Relaxed structures: P-3m1 PtSe2(0001) on Fd-3m ScNi2(111)

12 cells of PtSe2(0001) on 7 of ScNi2(111), with [01-10] along [2-31]; the film is strained by −1.0% and −1.0% in the plane and +1.6% along its normal. The learned potential PET-MAD placed the film on the substrate, for up to three pairs of terminations. DFT then relaxed up to 6 Å on each side of the interface, with the rest of the substrate held and the rest of the film rigid, and the same atoms of each slab alone.

The interface (84 Ni, 36 Pt, 42 Sc and 72 Se atoms), relaxed in r2SCAN+rVV10:
234
Lattice="-2.4175 12.5617 0 -9.67 -8.3745 0 0 0 40.32" pbc="T T F"
Ni -8.446 -6.293 7.39
Ni -9.672 -4.17 7.39
Ni -4.837 -4.17 7.39
Ni -10.864 -2.106 7.39
Ni -8.479 -2.106 7.391
Ni -6.029 -2.106 7.39
Ni -3.644 -2.106 7.391
Ni -7.254 0.017 7.39
Ni -2.419 0.017 7.39
Ni -10.897 2.081 7.391
Ni -8.446 2.081 7.39
Ni -6.062 2.081 7.391
Ni -3.611 2.081 7.39
Ni -1.227 2.081 7.391
Ni -9.672 4.204 7.39
Ni -4.837 4.204 7.39
Ni -8.479 6.269 7.391
Ni -6.029 6.269 7.39
Ni -3.645 6.269 7.391
Ni -2.419 8.392 7.39
Ni -3.611 10.456 7.39
Sc -7.254 -4.19 8.514
Sc -9.671 -0.003 8.514
Sc -4.836 -0.003 8.514
Sc -7.254 4.185 8.514
Sc -2.419 4.185 8.514
Sc -4.836 8.372 8.514
Sc -2.419 12.559 8.514
Ni -9.671 -5.584 9.265
Ni -7.253 -1.397 9.265
Ni -2.418 -1.397 9.265
Ni -9.671 2.79 9.265
Ni -4.836 2.79 9.265
Ni -7.253 6.978 9.265
Ni -2.418 6.978 9.265
Sc -9.671 -2.793 9.689
Sc -4.836 -2.793 9.689
Sc -7.253 1.394 9.689
Sc -2.418 1.394 9.689
Sc -9.671 5.581 9.689
Sc -4.835 5.581 9.689
Sc -2.418 9.768 9.689
Ni -9.668 -6.985 11.193
Ni -8.456 -4.883 11.191
Ni -6.046 -4.883 11.195
Ni -7.251 -2.797 11.193
Ni -10.873 -0.696 11.191
Ni -8.464 -0.696 11.195
Ni -6.038 -0.696 11.191
Ni -3.629 -0.696 11.195
Ni -1.203 -0.696 11.191
Ni -9.668 1.39 11.193
Ni -4.833 1.39 11.193
Ni -10.882 3.491 11.195
Ni -8.456 3.492 11.191
Ni -6.046 3.491 11.195
Ni -3.621 3.492 11.191
Ni -1.212 3.491 11.195
Ni -7.251 5.577 11.193
Ni -2.416 5.577 11.193
Ni -6.038 7.679 11.191
Ni -3.629 7.679 11.195
Ni -4.833 9.764 11.193
Sc -4.831 -2.867 12.684
Sc -9.679 -2.811 12.676
Sc -2.441 1.323 12.661
Sc -7.293 1.39 12.697
Sc -9.623 5.629 12.698
Sc -4.938 5.645 12.673
Sc -2.448 9.774 12.676
Ni -9.668 0.005 13.097
Ni -4.889 -0.008 13.06
Ni -12.079 4.151 13.149
Ni -2.426 4.195 13.12
Ni -7.225 -4.198 13.218
Ni -7.271 4.242 13.199
Ni -4.854 8.358 13.191
Sc -4.869 2.813 13.542
Sc -7.267 -1.452 13.612
Sc -2.454 6.958 13.624
Sc -9.694 -5.627 13.678
Sc -9.693 2.821 13.72
Sc -2.45 -1.448 13.845
Sc -7.266 6.997 14.119
Ni -5.001 -1.423 14.902
Ni -3.683 0.697 14.906
Ni -9.671 -1.417 14.971
Ni -10.932 0.631 14.95
Ni -1.272 0.636 15.043
Ni -8.501 0.743 15.04
Ni -6.097 0.747 15.01
Ni -2.414 2.762 15.002
Ni -3.638 4.843 15.039
Ni -7.415 -5.579 15.13
Ni -8.501 -3.509 15.137
Ni -7.32 2.826 15.117
Ni -10.978 4.799 15.109
Ni -1.204 4.844 15.056
Ni -6.103 9.133 15.114
Ni -2.448 11.056 15.094
Ni -8.53 4.892 15.156
Ni -6.025 4.88 15.216
Ni -4.783 6.911 15.155
Ni -3.66 8.996 15.194
Ni -6.089 -3.505 15.39
Sc -4.765 2.778 16.441
Sc -7.37 -1.183 16.558
Sc -2.383 6.789 16.63
Ni -8.069 6.915 16.703
Sc -10.02 -5.781 16.777
Sc -9.766 2.418 16.844
Ni -2.688 1.299 16.868
Ni -9.674 -2.626 16.988
Ni -4.66 -2.272 17.01
Sc -1.681 -1.244 17.147
Ni -7.109 1.513 17.07
Ni -2.214 9.415 17.052
Se -10.011 5.349 17.16
Ni -4.656 5.447 17.21
Se -4.902 0.232 17.368
Sc -5.658 7.963 17.404
Sc -7.269 4.468 17.541
Se -9.954 -0.37 17.857
Sc -7.126 -4.108 18.274
Se -9.846 -4.027 18.77
Se -1.518 1.041 18.763
Se -3.275 -2.453 18.878
Se -11.695 2.514 18.864
Se -4.886 3.694 18.876
Se -8.119 2.277 19.048
Se -7.406 6.72 18.953
Se -3.615 6.888 18.982
Se -7.096 -1.437 19.142
Sc -5.813 1.119 19.82
Sc -2.487 3.174 19.977
Sc -8.898 -7.456 20.216
Sc -3.577 9.307 20.346
Pt -6.847 4.03 20.399
Pt -6.862 -5.594 20.61
Sc -9.349 -0.985 20.598
Pt -6.09 -3 20.698
Pt -10.273 -3.408 21.118
Pt -3.208 5.532 21.058
Se -4.46 -0.496 21.54
Se -8.851 4.738 21.683
Pt -10.543 2.963 21.769
Se -5.485 5.493 21.943
Pt -3.667 1.818 21.976
Pt -1.045 2.008 22.007
Pt -5.575 7.878 22.12
Se -8.624 -5.135 22.209
Pt -2.548 -2.036 22.185
Pt -6.884 0.188 22.241
Pt -11.057 0.4 22.268
Se -5.985 2.431 22.337
Se -7.719 -2.045 22.417
Se -0.664 -0.349 22.42
Se -5.434 -4.402 22.489
Se -8.952 1.337 22.732
Se -2.658 3.854 22.764
Se -10.433 -1.884 23.061
Se -3.617 8.758 23.089
Se -10.359 -4.147 25.662
Se -6.733 -3.45 25.662
Se -9.15 -0.658 25.662
Se -5.524 0.04 25.662
Se -1.898 0.738 25.662
Se -11.568 2.133 25.662
Se -7.942 2.831 25.662
Se -4.315 3.529 25.662
Se -10.359 5.623 25.662
Se -6.733 6.321 25.662
Se -3.107 7.018 25.662
Se -5.524 9.81 25.662
Pt -9.956 -6.241 26.986
Pt -8.748 -2.752 26.986
Pt -5.121 -2.054 26.986
Pt -11.165 0.04 26.986
Pt -7.539 0.738 26.986
Pt -3.913 1.436 26.986
Pt -9.956 3.529 26.986
Pt -6.33 4.227 26.986
Pt -2.704 4.925 26.986
Pt -8.748 7.019 26.986
Pt -5.121 7.716 26.986
Pt -3.913 11.206 26.986
Se -8.345 -4.845 28.31
Se -10.762 -2.054 28.31
Se -7.136 -1.356 28.31
Se -3.51 -0.658 28.31
Se -9.553 1.436 28.31
Se -5.927 2.133 28.31
Se -2.301 2.831 28.31
Se -11.971 4.227 28.31
Se -8.345 4.925 28.31
Se -4.718 5.623 28.31
Se -7.136 8.414 28.31
Se -3.51 9.112 28.31
Se -10.355 -4.152 31.04
Se -6.729 -3.454 31.04
Se -9.146 -0.663 31.04
Se -5.52 0.035 31.04
Se -1.894 0.733 31.04
Se -11.564 2.129 31.04
Se -7.938 2.827 31.04
Se -4.311 3.525 31.04
Se -10.355 5.618 31.04
Se -6.729 6.316 31.04
Se -3.103 7.014 31.04
Se -5.52 9.805 31.04
Pt -9.951 -6.246 32.348
Pt -8.742 -2.756 32.348
Pt -5.116 -2.058 32.348
Pt -11.16 0.035 32.348
Pt -7.534 0.733 32.348
Pt -3.907 1.431 32.348
Pt -9.951 3.525 32.348
Pt -6.325 4.223 32.348
Pt -2.699 4.92 32.348
Pt -8.742 7.014 32.348
Pt -5.116 7.712 32.348
Pt -3.907 11.201 32.348
Se -8.34 -4.85 33.679
Se -10.758 -2.058 33.679
Se -7.132 -1.36 33.679
Se -3.505 -0.663 33.679
Se -9.549 1.431 33.679
Se -5.923 2.129 33.679
Se -2.296 2.827 33.679
Se -11.967 4.223 33.679
Se -8.34 4.92 33.679
Se -4.714 5.618 33.679
Se -7.132 8.41 33.679
Se -3.505 9.108 33.679

The strained slab of P-3m1 PtSe2(0001) alone (36 Pt and 72 Se atoms), relaxed in r2SCAN+rVV10:
108
Lattice="-2.4175 12.5617 0 -9.67 -8.3745 0 0 0 26.88" pbc="T T F"
Se -7.373 -4.65 6.749
Se -9.79 -1.858 6.749
Se -6.164 -1.161 6.75
Se -2.537 -0.463 6.749
Se -8.581 1.631 6.749
Se -1.329 3.026 6.749
Se -10.999 4.422 6.75
Se -7.373 5.121 6.75
Se -3.746 5.818 6.749
Se -6.164 8.61 6.75
Se -2.538 9.306 6.749
Se -4.955 2.329 6.75
Pt -9.388 -3.952 8.079
Pt -5.762 -3.254 8.079
Pt -8.179 -0.462 8.079
Pt -4.553 0.235 8.078
Pt -0.927 0.933 8.078
Pt -10.596 2.328 8.079
Pt -6.971 3.027 8.079
Pt -3.344 3.725 8.079
Pt -9.389 5.819 8.079
Pt -5.761 6.516 8.079
Pt -2.135 7.213 8.079
Pt -4.552 10.005 8.079
Se -8.987 -6.046 9.387
Se -7.777 -2.556 9.387
Se -4.15 -1.86 9.387
Se -10.195 0.234 9.388
Se -6.567 0.933 9.387
Se -2.942 1.63 9.387
Se -8.986 3.725 9.388
Se -5.36 4.422 9.387
Se -1.732 5.119 9.388
Se -7.776 7.213 9.387
Se -4.15 7.911 9.388
Se -2.941 11.4 9.387
Se -7.376 -4.643 12.115
Se -9.793 -1.851 12.115
Se -6.167 -1.153 12.115
Se -2.541 -0.456 12.115
Se -8.584 1.638 12.115
Se -4.958 2.336 12.115
Se -1.332 3.034 12.115
Se -11.002 4.429 12.115
Se -7.376 5.127 12.115
Se -3.749 5.825 12.115
Se -6.167 8.617 12.115
Se -2.541 9.315 12.115
Pt -9.39 -3.945 13.439
Pt -5.764 -3.247 13.439
Pt -8.181 -0.456 13.439
Pt -4.555 0.242 13.439
Pt -0.929 0.94 13.439
Pt -10.599 2.336 13.439
Pt -6.973 3.034 13.439
Pt -3.346 3.732 13.439
Pt -9.39 5.825 13.439
Pt -5.764 6.523 13.439
Pt -2.138 7.221 13.439
Pt -4.555 10.012 13.439
Se -8.987 -6.039 14.763
Se -7.779 -2.549 14.763
Se -4.152 -1.851 14.763
Se -10.196 0.242 14.763
Se -6.57 0.94 14.763
Se -2.943 1.638 14.763
Se -8.987 3.732 14.763
Se -5.361 4.429 14.763
Se -1.735 5.127 14.763
Se -7.779 7.221 14.763
Se -4.152 7.919 14.763
Se -2.943 11.408 14.763
Se -7.372 -4.647 17.492
Se -9.789 -1.856 17.492
Se -6.163 -1.158 17.492
Se -2.537 -0.46 17.492
Se -8.58 1.633 17.492
Se -4.954 2.331 17.492
Se -1.328 3.029 17.492
Se -10.998 4.425 17.492
Se -7.372 5.123 17.492
Se -3.745 5.821 17.492
Se -6.163 8.612 17.492
Se -2.537 9.31 17.492
Pt -9.385 -3.95 18.8
Pt -5.759 -3.252 18.8
Pt -8.176 -0.46 18.8
Pt -4.55 0.238 18.8
Pt -0.924 0.936 18.8
Pt -10.594 2.331 18.8
Pt -6.967 3.029 18.8
Pt -3.341 3.727 18.8
Pt -9.385 5.821 18.8
Pt -5.759 6.519 18.8
Pt -2.132 7.216 18.8
Pt -4.55 10.008 18.8
Se -8.983 -6.043 20.131
Se -7.774 -2.554 20.131
Se -4.148 -1.856 20.131
Se -10.192 0.238 20.131
Se -6.566 0.936 20.131
Se -2.939 1.634 20.131
Se -8.983 3.727 20.131
Se -5.357 4.425 20.131
Se -1.73 5.123 20.131
Se -7.774 7.217 20.131
Se -4.148 7.915 20.131
Se -2.939 11.404 20.131

The interface (84 Ni, 36 Pt, 42 Sc and 72 Se atoms), relaxed in r2SCAN+rVV10:
234
Lattice="-2.4175 12.5617 0 -9.67 -8.3745 0 0 0 40.32" pbc="T T F"
Ni -9.666 -5.581 6.994
Ni -7.249 -1.394 6.994
Ni -2.414 -1.394 6.994
Ni -9.666 2.793 6.994
Ni -4.831 2.793 6.994
Ni -7.249 6.981 6.994
Ni -2.414 6.981 6.994
Sc -9.665 -2.797 7.368
Sc -4.83 -2.797 7.368
Sc -7.248 1.39 7.368
Sc -2.413 1.39 7.368
Sc -9.665 5.577 7.368
Sc -4.83 5.577 7.368
Sc -2.413 9.764 7.368
Ni -9.672 -6.98 8.874
Ni -8.459 -4.89 8.874
Ni -6.043 -4.883 8.873
Ni -7.254 -2.793 8.874
Ni -10.877 -0.703 8.874
Ni -8.46 -0.696 8.873
Ni -6.042 -0.703 8.874
Ni -3.625 -0.696 8.873
Ni -1.207 -0.703 8.874
Ni -9.672 1.394 8.874
Ni -4.837 1.394 8.874
Ni -10.878 3.492 8.873
Ni -8.459 3.484 8.874
Ni -6.043 3.492 8.873
Ni -3.624 3.484 8.874
Ni -1.208 3.492 8.873
Ni -7.254 5.582 8.874
Ni -2.419 5.582 8.874
Ni -6.042 7.671 8.874
Ni -3.625 7.679 8.873
Ni -4.837 9.769 8.874
Sc -9.669 -2.796 10.321
Sc -4.834 -2.796 10.321
Sc -7.252 1.391 10.321
Sc -2.417 1.391 10.321
Sc -9.669 5.579 10.321
Sc -4.834 5.579 10.321
Sc -2.417 9.766 10.321
Ni -7.252 -4.189 10.816
Ni -9.67 -0.001 10.816
Ni -4.835 -0.001 10.816
Ni 0 -0.001 10.816
Ni -7.252 4.186 10.816
Ni -2.417 4.186 10.816
Ni -4.835 8.373 10.816
Sc -9.67 -5.587 11.277
Sc -7.252 -1.399 11.277
Sc -2.417 -1.399 11.277
Sc -9.67 2.788 11.277
Sc -4.835 2.788 11.277
Sc -7.252 6.975 11.277
Sc -2.417 6.975 11.277
Ni -6.024 0.697 12.744
Ni -7.255 2.784 12.719
Ni -6.056 4.881 12.732
Ni -4.848 6.995 12.733
Ni -7.265 -5.579 12.786
Ni -8.471 -3.485 12.797
Ni -6.052 -3.48 12.798
Ni -9.671 -1.395 12.793
Ni -4.823 -1.387 12.78
Ni -10.885 0.683 12.774
Ni -8.465 0.695 12.787
Ni -3.621 0.695 12.791
Ni -1.201 0.692 12.785
Ni -2.413 2.797 12.795
Ni -10.892 4.88 12.782
Ni -8.474 4.888 12.762
Ni -3.634 4.884 12.776
Ni -1.22 4.883 12.782
Ni -6.045 9.076 12.757
Ni -3.643 9.07 12.77
Ni -2.429 11.163 12.78
Sc -7.223 -1.359 14.214
Sc -9.713 2.768 14.228
Sc -7.282 7.014 14.248
Sc -2.432 6.957 14.231
Sc -9.697 -5.593 14.267
Sc -2.424 -1.364 14.287
Sc -4.775 2.764 14.25
Ni -4.774 -2.779 14.73
Ni -7.167 1.453 14.656
Ni -9.692 5.555 14.734
Ni -4.922 5.651 14.654
Ni -2.434 9.757 14.723
Ni -9.717 -2.793 14.762
Ni -2.374 1.385 14.767
Sc -7.237 4.204 15.178
Sc -7.298 -4.172 15.332
Sc -4.879 8.391 15.344
Sc -9.686 -0.036 15.431
Sc -4.798 -0.004 15.53
Sc -0.016 0.006 15.47
Sc -2.405 4.174 15.457
Ni -7.223 0.029 16.517
Ni -8.388 2.106 16.477
Ni -4.89 4.251 16.489
Ni -3.688 6.321 16.492
Ni -6.101 -2.083 16.566
Ni -10.916 2.036 16.623
Ni -6.035 2.131 16.633
Ni -3.593 2.116 16.641
Ni -8.443 6.243 16.644
Ni -2.461 8.352 16.621
Ni -8.47 -6.234 16.675
Ni -9.643 -4.189 16.748
Ni -4.915 -4.229 16.656
Ni -8.434 -2.014 16.662
Ni -2.393 0.003 16.717
Ni -9.685 4.134 16.653
Ni -6.066 6.301 16.739
Ni -1.245 6.272 16.742
Ni -3.621 10.416 16.651
Ni -3.645 -2.151 16.778
Ni -1.187 2.117 16.766
Sc -7.309 4.167 18.223
Se -9.512 2.258 18.429
Se -4.644 3.117 18.425
Sc -7.401 -4.439 18.527
Se -5.169 -2.94 18.646
Se -2.314 -1.457 18.616
Se -9.744 5.481 18.615
Se -2.885 6.537 18.602
Se -9.375 -2.621 18.676
Sc -4.734 8.44 18.668
Sc -6.978 -1.007 18.885
Sc -10.621 -0.102 18.987
Se -1.316 1.514 19.074
Sc -11.829 3.399 19.189
Sc -2.061 4.065 19.253
Se -6.277 6.41 19.261
Se -5.203 0.693 20.132
Pt -2.941 -0.044 20.737
Se -8.526 0.261 20.693
Pt -4.204 5.714 20.665
Se -7.475 3.531 20.786
Se -8.595 -4.934 20.879
Pt -6.716 8.753 20.902
Pt -2.192 9.569 21.059
Pt -9.219 -7.238 21.236
Se -4.277 8.275 21.299
Pt -6.859 -3.412 21.513
Pt -5.282 2.802 21.619
Pt -1.241 3.261 21.602
Pt -10.326 -1.103 21.669
Pt -6.504 -0.713 21.766
Se -3.288 11.736 21.808
Pt -9.267 2.284 21.866
Se -2.191 5.454 22.13
Se -4.28 -1.693 22.15
Pt -7.707 5.463 22.221
Se -3.094 1.924 22.426
Se -9.902 4.529 22.701
Se -5.362 5.024 22.666
Se -8.316 -2.062 22.897
Se -7.81 7.721 22.966
Se -10.692 0.861 23.236
Se -6.663 1.405 23.207
Se -9.583 -3.466 25.509
Se -5.957 -2.768 25.509
Se -8.375 0.023 25.509
Se -4.748 0.721 25.509
Se -1.122 1.419 25.509
Se -10.792 2.815 25.509
Se -7.166 3.513 25.509
Se -3.54 4.211 25.509
Se -9.583 6.304 25.509
Se -5.957 7.002 25.509
Se -2.331 7.7 25.509
Se -4.748 10.492 25.509
Pt -7.569 -4.164 26.833
Pt -9.986 -1.372 26.833
Pt -6.36 -0.674 26.833
Pt -2.734 0.023 26.833
Pt -8.778 2.117 26.833
Pt -5.151 2.815 26.833
Pt -1.525 3.513 26.833
Pt -11.195 4.909 26.833
Pt -7.569 5.606 26.833
Pt -3.943 6.304 26.833
Pt -6.36 9.096 26.833
Pt -2.734 9.794 26.833
Se -9.181 -5.56 28.157
Se -7.972 -2.07 28.157
Se -4.346 -1.372 28.157
Se -10.389 0.721 28.157
Se -6.763 1.419 28.157
Se -3.137 2.117 28.157
Se -9.181 4.211 28.157
Se -5.554 4.908 28.157
Se -1.928 5.606 28.157
Se -7.972 7.7 28.157
Se -4.346 8.398 28.157
Se -3.137 11.887 28.157
Se -9.579 -3.471 30.887
Se -5.953 -2.773 30.887
Se -8.371 0.019 30.887
Se -4.744 0.716 30.887
Se -1.118 1.414 30.887
Se -10.788 2.81 30.887
Se -7.162 3.508 30.887
Se -3.536 4.206 30.887
Se -9.579 6.3 30.887
Se -5.953 6.997 30.887
Se -2.327 7.695 30.887
Se -4.744 10.487 30.887
Pt -7.565 -4.17 32.195
Pt -9.983 -1.378 32.195
Pt -6.356 -0.68 32.195
Pt -2.73 0.018 32.195
Pt -8.774 2.111 32.195
Pt -5.148 2.809 32.195
Pt -1.521 3.507 32.195
Pt -11.191 4.903 32.195
Pt -7.565 5.6 32.195
Pt -3.939 6.298 32.195
Pt -6.356 9.09 32.195
Pt -2.73 9.788 32.195
Se -9.177 -5.564 33.526
Se -7.968 -2.075 33.526
Se -4.342 -1.377 33.526
Se -10.386 0.716 33.526
Se -6.759 1.414 33.526
Se -3.133 2.112 33.526
Se -9.177 4.206 33.526
Se -5.551 4.904 33.526
Se -1.924 5.601 33.526
Se -7.968 7.695 33.526
Se -4.342 8.393 33.526
Se -3.133 11.882 33.526

The interface (84 Ni, 36 Pt, 42 Sc and 72 Se atoms), relaxed in r2SCAN+rVV10:
234
Lattice="-2.4175 12.5617 0 -9.67 -8.3745 0 0 0 40.32" pbc="T T F"
Sc -7.251 -4.192 7.35
Sc -9.668 -0.005 7.35
Sc -4.833 -0.005 7.35
Sc -7.251 4.183 7.35
Sc -2.416 4.183 7.35
Sc -4.833 8.37 7.35
Sc -2.416 12.557 7.35
Ni -9.667 -5.586 7.841
Ni -7.25 -1.398 7.841
Ni -2.415 -1.398 7.841
Ni -9.667 2.789 7.841
Ni -4.832 2.789 7.841
Ni -7.25 6.976 7.841
Ni -2.415 6.976 7.841
Sc -9.666 -2.794 8.416
Sc -4.831 -2.794 8.416
Sc -7.248 1.393 8.416
Sc -2.413 1.393 8.416
Sc -9.666 5.581 8.416
Sc -4.831 5.581 8.416
Sc -2.413 9.768 8.416
Ni -9.669 -6.986 9.787
Ni -8.46 -4.885 9.787
Ni -6.048 -4.884 9.787
Ni -7.252 -2.798 9.787
Ni -10.877 -0.698 9.787
Ni -8.466 -0.697 9.787
Ni -6.042 -0.698 9.787
Ni -3.631 -0.697 9.787
Ni -1.207 -0.698 9.787
Ni -9.669 1.389 9.787
Ni -4.835 1.389 9.787
Ni -10.883 3.49 9.787
Ni -8.46 3.489 9.787
Ni -6.048 3.491 9.787
Ni -3.625 3.489 9.787
Ni -1.213 3.49 9.787
Ni -7.252 5.576 9.787
Ni -2.417 5.576 9.787
Ni -6.042 7.676 9.787
Ni -3.631 7.678 9.787
Ni -4.834 9.764 9.787
Sc -9.67 -2.792 11.33
Sc -4.835 -2.792 11.33
Sc -7.253 1.396 11.33
Sc -2.418 1.396 11.33
Sc -9.67 5.583 11.33
Sc -4.835 5.583 11.33
Sc -2.418 9.77 11.33
Ni -7.253 -4.187 11.766
Ni -9.671 0.001 11.766
Ni -4.836 0.001 11.766
Ni -0.001 0.001 11.766
Ni -7.253 4.188 11.766
Ni -2.418 4.188 11.766
Ni -4.836 8.375 11.766
Sc -9.67 -5.582 12.267
Sc -7.253 -1.395 12.267
Sc -2.417 -1.395 12.267
Sc -9.67 2.792 12.267
Sc -4.835 2.792 12.267
Sc -7.253 6.98 12.267
Sc -2.417 6.979 12.267
Ni -7.249 -5.57 13.745
Ni -8.453 -3.488 13.726
Ni -6.042 -3.499 13.73
Ni -9.674 -1.389 13.728
Ni -4.833 -1.39 13.725
Ni -10.873 0.702 13.73
Ni -8.475 0.696 13.744
Ni -6.05 0.695 13.748
Ni -3.641 0.691 13.729
Ni -1.205 0.692 13.724
Ni -7.259 2.796 13.743
Ni -2.424 2.795 13.732
Ni -10.877 4.892 13.747
Ni -8.454 4.887 13.742
Ni -6.044 4.876 13.742
Ni -3.616 4.875 13.743
Ni -1.211 4.878 13.726
Ni -4.83 6.973 13.749
Ni -6.029 9.063 13.73
Ni -3.632 9.071 13.723
Ni -2.417 11.182 13.731
Sc -9.661 -5.564 15.22
Sc -7.271 -1.398 15.219
Sc -4.859 2.803 15.249
Sc -2.405 6.964 15.22
Sc -2.418 -1.396 15.261
Sc -9.651 2.806 15.251
Sc -7.248 6.951 15.25
Ni -4.829 -2.796 15.646
Ni -2.42 1.389 15.646
Ni -2.418 9.776 15.647
Ni -9.669 -2.794 15.655
Ni -7.267 1.416 15.7
Ni -9.641 5.583 15.701
Ni -4.844 5.557 15.701
Sc -4.842 -0.008 16.395
Sc -0.003 0.01 16.397
Sc -4.823 8.371 16.396
Sc -7.228 -4.217 16.459
Sc -9.655 0.032 16.462
Sc -7.253 4.185 16.537
Sc -2.453 4.182 16.46
Ni -6.051 -2.104 17.512
Ni -1.212 2.104 17.512
Ni -2.406 8.372 17.512
Ni -8.465 -6.225 17.619
Ni -9.694 -4.188 17.569
Ni -10.867 -2.073 17.569
Ni -8.448 -2.117 17.569
Ni -3.636 -2.083 17.593
Ni -7.3 -0.034 17.62
Ni -2.403 0.003 17.597
Ni -6.03 2.035 17.589
Ni -3.645 2.034 17.57
Ni -10.921 2.14 17.572
Ni -9.726 4.203 17.59
Ni -6 6.32 17.588
Ni -3.576 6.256 17.622
Ni -7.19 8.387 17.573
Ni -3.631 10.454 17.594
Ni -8.484 2.096 17.689
Ni -4.829 4.164 17.689
Ni -8.446 6.299 17.69
Se -7.256 4.183 19.429
Se -2.418 -1.401 19.544
Se -7.32 -5.541 19.595
Se -9.671 -2.796 19.596
Se -8.472 0.614 19.591
Se -4.848 1.444 19.555
Se -10.829 3.468 19.559
Se -3.553 4.913 19.591
Se -6.087 7.635 19.558
Se -6.064 -2.09 19.738
Se -1.192 2.099 19.738
Se -2.417 8.35 19.739
Pt -8.843 2.779 20.929
Pt -5.245 3.508 20.926
Pt -7.675 6.26 20.93
Pt -8.855 -6.987 21.021
Pt -4.036 -2.804 21.009
Pt -6.452 0.006 21.017
Pt -2.826 0.701 21.007
Pt -4.038 6.965 21.019
Pt -2.813 10.463 21.011
Pt -7.664 -3.482 21.058
Pt -10.081 -0.714 21.058
Pt -1.599 4.181 21.057
Se -5.633 -4.238 22.307
Se -4.433 -0.697 22.308
Se -0.805 -0.008 22.31
Se -10.44 1.423 22.307
Se -6.842 2.127 22.257
Se -3.272 2.801 22.304
Se -9.239 4.853 22.261
Se -5.679 5.565 22.259
Se -4.44 9.065 22.308
Se -9.25 -4.889 22.362
Se -8.069 -1.384 22.361
Se -2.025 6.258 22.361
Se -7.256 -5.586 24.96
Se -9.674 -2.794 24.96
Se -6.048 -2.097 24.96
Se -2.421 -1.399 24.96
Se -8.465 0.695 24.96
Se -4.839 1.393 24.96
Se -1.212 2.091 24.96
Se -10.883 3.486 24.96
Se -7.256 4.184 24.96
Se -3.63 4.882 24.96
Se -6.048 7.674 24.96
Se -2.421 8.371 24.96
Pt -8.868 -6.982 26.284
Pt -7.659 -3.492 26.284
Pt -4.033 -2.794 26.284
Pt -10.077 -0.701 26.284
Pt -6.45 -0.003 26.284
Pt -2.824 0.695 26.284
Pt -8.868 2.789 26.284
Pt -5.242 3.486 26.284
Pt -1.615 4.184 26.284
Pt -7.659 6.278 26.284
Pt -4.033 6.976 26.284
Pt -2.824 10.465 26.284
Se -9.271 -4.888 27.608
Se -5.645 -4.19 27.608
Se -8.062 -1.399 27.608
Se -4.436 -0.701 27.608
Se -0.81 -0.003 27.608
Se -10.48 1.393 27.608
Se -6.853 2.091 27.608
Se -3.227 2.788 27.608
Se -9.271 4.882 27.608
Se -5.645 5.58 27.608
Se -2.018 6.278 27.608
Se -4.436 9.069 27.608
Se -7.252 -5.591 30.338
Se -9.67 -2.799 30.338
Se -6.043 -2.101 30.338
Se -2.417 -1.403 30.338
Se -8.461 0.69 30.338
Se -4.835 1.388 30.338
Se -1.208 2.086 30.338
Se -10.879 3.482 30.338
Se -7.252 4.179 30.338
Se -3.626 4.877 30.338
Se -6.043 7.669 30.338
Se -2.417 8.367 30.338
Pt -8.864 -6.988 31.645
Pt -7.655 -3.498 31.645
Pt -4.029 -2.8 31.645
Pt -10.073 -0.707 31.645
Pt -6.447 -0.009 31.645
Pt -2.82 0.689 31.645
Pt -8.864 2.783 31.645
Pt -5.238 3.481 31.645
Pt -1.612 4.178 31.645
Pt -7.655 6.272 31.645
Pt -4.029 6.97 31.645
Pt -2.82 10.459 31.645
Se -9.267 -4.893 32.976
Se -5.641 -4.195 32.976
Se -8.058 -1.404 32.976
Se -4.432 -0.706 32.976
Se -0.806 -0.008 32.976
Se -10.476 1.388 32.976
Se -6.85 2.086 32.976
Se -3.223 2.784 32.976
Se -9.267 4.877 32.976
Se -5.641 5.575 32.976
Se -2.015 6.273 32.976
Se -4.432 9.064 32.976
